Relaxed structures from a DFT study of Cu substituting for Al at the Σ5 (310)[001] symmetric tilt grain boundary in CsCl-type RuAl

They can include metastable forms and reference structures, such as a clean host or a free molecule. Learned potentials proposed many of the starting structures, and made any amorphous part.

A bicrystal and its third vector (Al77CuRu78), relaxed in r2SCAN:
156
Lattice="8.9491 0 0 0 9.4332 0.0137 0.0001 0.0364 25.011" pbc="T T T"
Ru 1.492 8.681 0.612
Ru 4.476 8.683 0.612
Ru 7.459 8.681 0.612
Al 0.001 4.097 0.858
Al 2.985 4.098 0.858
Al 5.967 4.098 0.858
Ru 1.492 5.922 1.696
Ru 4.476 5.923 1.694
Ru 7.46 5.922 1.696
Al 0.001 0.981 1.961
Al 2.983 0.982 1.961
Al 5.968 0.982 1.961
Ru 1.493 2.961 2.536
Ru 4.476 2.961 2.535
Ru 7.459 2.961 2.536
Al 0.001 7.752 2.633
Al 2.984 7.753 2.63
Al 5.967 7.753 2.63
Al 0.001 4.804 3.626
Al 2.985 4.804 3.624
Al 5.967 4.804 3.624
Ru 1.493 0.104 3.687
Ru 4.476 0.104 3.685
Ru 7.459 0.104 3.687
Al 0.001 2.036 4.534
Al 2.988 2.034 4.537
Al 5.963 2.034 4.537
Ru 1.494 6.717 4.486
Ru 4.476 6.717 4.484
Ru 7.457 6.717 4.486
Ru 1.495 3.872 5.492
Ru 4.476 3.875 5.494
Ru 7.457 3.872 5.492
Al 0.001 8.55 5.551
Al 2.985 8.553 5.551
Al 5.967 8.553 5.551
Ru 1.494 1.045 6.425
Ru 4.476 1.041 6.433
Ru 7.457 1.045 6.425
Al 0.001 5.8 6.366
Al 2.983 5.803 6.368
Al 5.968 5.803 6.368
Al 0.001 2.886 7.39
Al 2.987 2.882 7.399
Al 5.965 2.883 7.399
Ru 1.493 7.632 7.417
Ru 4.476 7.631 7.412
Ru 7.459 7.632 7.417
Ru 1.495 4.824 8.227
Ru 4.476 4.828 8.232
Ru 7.457 4.824 8.227
Al 0.001 0.136 8.293
Al 2.982 0.124 8.314
Al 5.97 0.124 8.314
Al 0.001 6.591 9.318
Al 2.988 6.615 9.293
Al 5.964 6.615 9.293
Ru 1.488 1.986 9.368
Ru 4.476 1.989 9.375
Ru 7.464 1.986 9.368
Al 0.001 3.947 9.988
Al 2.984 3.962 9.998
Al 5.968 3.962 9.998
Ru 1.469 8.468 10.16
Ru 4.476 8.488 10.195
Ru 7.483 8.468 10.16
Al 2.965 0.798 11.024
Al 5.987 0.798 11.024
Al 0.001 0.77 11.056
Ru 1.49 5.607 11.312
Ru 4.476 5.643 11.341
Ru 7.462 5.607 11.312
Al 2.935 7.648 11.94
Al 6.017 7.648 11.94
Ru 0.002 2.938 12.199
Ru 2.965 2.94 12.193
Ru 5.987 2.94 12.193
Cu 0.001 7.724 12.16
Ru 4.476 0.832 13.125
Ru 1.494 0.866 13.148
Ru 7.458 0.866 13.148
Al 0.001 5.449 13.338
Al 2.975 5.388 13.356
Al 5.977 5.388 13.356
Ru 1.482 3.594 14.186
Ru 4.476 3.581 14.179
Ru 7.47 3.594 14.186
Al 0.001 8.523 14.418
Al 2.984 8.534 14.449
Al 5.968 8.534 14.449
Ru 1.493 6.551 15.031
Ru 4.476 6.551 15.011
Ru 7.459 6.551 15.031
Al 0.001 1.76 15.146
Al 2.983 1.763 15.137
Al 5.969 1.763 15.137
Al 0.001 4.71 16.115
Al 2.988 4.708 16.113
Al 5.964 4.708 16.113
Ru 1.489 9.4 16.177
Ru 4.476 9.404 16.18
Ru 7.464 9.4 16.177
Ru 1.493 2.801 16.981
Ru 4.476 2.798 16.98
Ru 7.459 2.801 16.981
Al 0.001 7.474 17.025
Al 2.986 7.473 17.024
Al 5.967 7.473 17.024
Al 0.001 0.959 18.04
Al 2.982 0.958 18.038
Al 5.97 0.958 18.038
Ru 1.494 5.635 17.985
Ru 4.476 5.636 17.984
Ru 7.458 5.635 17.985
Al 0.001 3.713 18.869
Al 2.985 3.712 18.868
Al 5.967 3.712 18.868
Ru 1.493 8.465 18.918
Ru 4.476 8.465 18.917
Ru 7.459 8.465 18.918
Ru 1.493 1.88 19.905
Ru 4.476 1.879 19.905
Ru 7.459 1.88 19.905
Al 0.001 6.618 19.887
Al 2.984 6.62 19.887
Al 5.968 6.619 19.887
Ru 1.493 4.684 20.737
Ru 4.476 4.684 20.736
Ru 7.459 4.684 20.737
Al 0.001 9.384 20.792
Al 2.984 9.384 20.792
Al 5.968 9.384 20.792
Al 0.001 2.9 21.792
Al 2.985 2.9 21.791
Al 5.967 2.9 21.791
Ru 1.493 7.52 21.854
Ru 4.476 7.52 21.852
Ru 7.459 7.52 21.854
Al 0.001 5.558 22.51
Al 2.985 5.558 22.509
Al 5.967 5.558 22.509
Ru 1.493 1.026 22.675
Ru 4.476 1.025 22.675
Ru 7.459 1.026 22.675
Al 0.001 8.706 23.505
Al 2.985 8.706 23.505
Al 5.967 8.706 23.504
Ru 1.493 3.889 23.843
Ru 4.476 3.888 23.842
Ru 7.459 3.889 23.843
Al 0.001 1.856 24.449
Al 2.985 1.856 24.449
Al 5.967 1.856 24.449
Ru 0.002 6.613 24.709
Ru 2.982 6.613 24.708
Ru 5.97 6.613 24.708
